Relaxed surfaces of HfNi2Al5 (I4/mmm)

Miller indices refer to the conventional cell with roughly a = 4.0 Å, c = 14.4 Å. A slab's termination, or an adsorbate's site, needn't be the most stable one. Unless it was free, the lattice is the bulk crystal's, which may come from another functional.

A (114) slab with O added as an adsorbate (Al40Hf8Ni16O), relaxed in RPBE with the first 32 atoms held:
65
Lattice="2.8573 9.2928 0 -11.4293 0 0 0 0 22.1538" pbc="T T F"
Al -10.064 1.448 6.159
Al -7.08 1.448 6.159
Al -4.349 1.448 6.159
Al -1.365 1.448 6.159
Al -8.572 4.106 6.256
Al -2.857 4.106 6.256
Al -7.129 6.617 6.541
Al -4.3 6.617 6.541
Al -1.414 6.617 6.541
Al 1.414 6.617 6.541
Ni -8.572 8.599 6.487
Ni -2.857 8.599 6.487
Hf -5.715 3.998 6.559
Hf 0 3.998 6.559
Ni -5.715 8.822 6.576
Ni 0 8.822 6.576
Al -7.134 8.983 8.499
Al -4.295 8.983 8.499
Al -1.419 8.983 8.499
Al 1.419 8.983 8.499
Ni -5.715 6.813 8.593
Ni 0 6.813 8.593
Al -5.715 2.204 8.702
Al 0 2.204 8.702
Hf -8.572 2.294 8.691
Hf -2.857 2.294 8.691
Ni -8.572 7.013 8.805
Ni -2.857 7.013 8.805
Al -7.139 4.862 8.887
Al -4.29 4.862 8.887
Al -1.425 4.862 8.887
Al 1.425 4.862 8.887
Al -4.301 7.218 10.717
Ni -8.57 5.046 10.842
Al -7.143 7.194 10.754
Al -1.433 7.201 10.78
Al 1.422 7.197 10.758
Al -8.588 0.577 10.932
Ni -2.863 5.073 10.878
Hf -5.734 0.47 10.996
Hf 0.001 0.469 10.963
Al -2.863 0.559 10.962
Al -10.01 3.077 11.138
Al -7.124 3.088 11.146
Al -4.281 3.072 11.146
Al -1.417 3.082 11.148
Ni -0.006 5.249 11.054
Ni -5.665 5.275 11.134
Ni 0.013 3.227 13.069
Ni -5.689 3.255 13.079
Al -7.176 5.41 13.068
Al -1.361 5.417 13.123
Al 1.423 5.449 13.103
Hf -5.665 8.053 13.115
Hf 0.034 8.051 13.106
Ni -2.814 3.436 13.183
Ni -8.605 3.453 13.151
Al -4.266 5.328 13.191
Al -8.539 7.955 13.401
Al -2.716 8.001 13.434
Al -9.936 1.307 13.483
Al -4.195 1.335 13.527
Al -1.468 1.305 13.491
Al -7.221 1.386 13.452
O -4.158 6.994 14.08

A (114) slab with O added as an adsorbate (Al40Hf8Ni16O), relaxed in RPBE with the first 32 atoms held:
65
Lattice="2.8573 9.2928 0 -11.4293 0 0 0 0 22.1538" pbc="T T F"
Al -10.064 1.448 6.159
Al -7.08 1.448 6.159
Al -4.349 1.448 6.159
Al -1.365 1.448 6.159
Al -8.572 4.106 6.256
Al -2.857 4.106 6.256
Al -7.129 6.617 6.541
Al -4.3 6.617 6.541
Al -1.414 6.617 6.541
Al 1.414 6.617 6.541
Ni -8.572 8.599 6.487
Ni -2.857 8.599 6.487
Hf -5.715 3.998 6.559
Hf 0 3.998 6.559
Ni -5.715 8.822 6.576
Ni 0 8.822 6.576
Al -7.134 8.983 8.499
Al -4.295 8.983 8.499
Al -1.419 8.983 8.499
Al 1.419 8.983 8.499
Ni -5.715 6.813 8.593
Ni 0 6.813 8.593
Al -5.715 2.204 8.702
Al 0 2.204 8.702
Hf -8.572 2.294 8.691
Hf -2.857 2.294 8.691
Ni -8.572 7.013 8.805
Ni -2.857 7.013 8.805
Al -7.139 4.862 8.887
Al -4.29 4.862 8.887
Al -1.425 4.862 8.887
Al 1.425 4.862 8.887
Ni -2.852 5.045 10.835
Al -7.147 7.199 10.767
Al -4.269 7.197 10.805
Al -1.424 7.206 10.761
Al 1.427 7.193 10.773
Hf -5.708 0.481 10.941
Hf 0 0.467 10.937
Al -2.854 0.556 10.944
Ni -8.579 5.029 10.863
Al -8.571 0.549 10.99
Al -10.032 3.082 11.146
Al -7.127 3.083 11.136
Al -4.296 3.084 11.144
Al -1.428 3.071 11.137
Ni -5.723 5.258 11.062
Ni -0.017 5.253 11.077
Ni -5.721 3.242 13.071
Ni -0.042 3.28 13.067
Al -7.124 5.426 13.131
Al -4.292 5.423 13.086
Al 1.409 5.439 13.117
Al -1.451 5.476 13.118
Hf -0.004 8.064 13.094
Ni -8.567 3.434 13.195
Ni -2.837 3.456 13.158
Hf -5.686 8.067 13.19
Al -4.193 1.338 13.434
Al -10.015 1.359 13.416
Al -8.584 7.948 13.388
Al -1.483 1.31 13.482
Al -2.813 7.983 13.471
Al -7.184 1.378 13.55
O -4.207 8.952 14.347
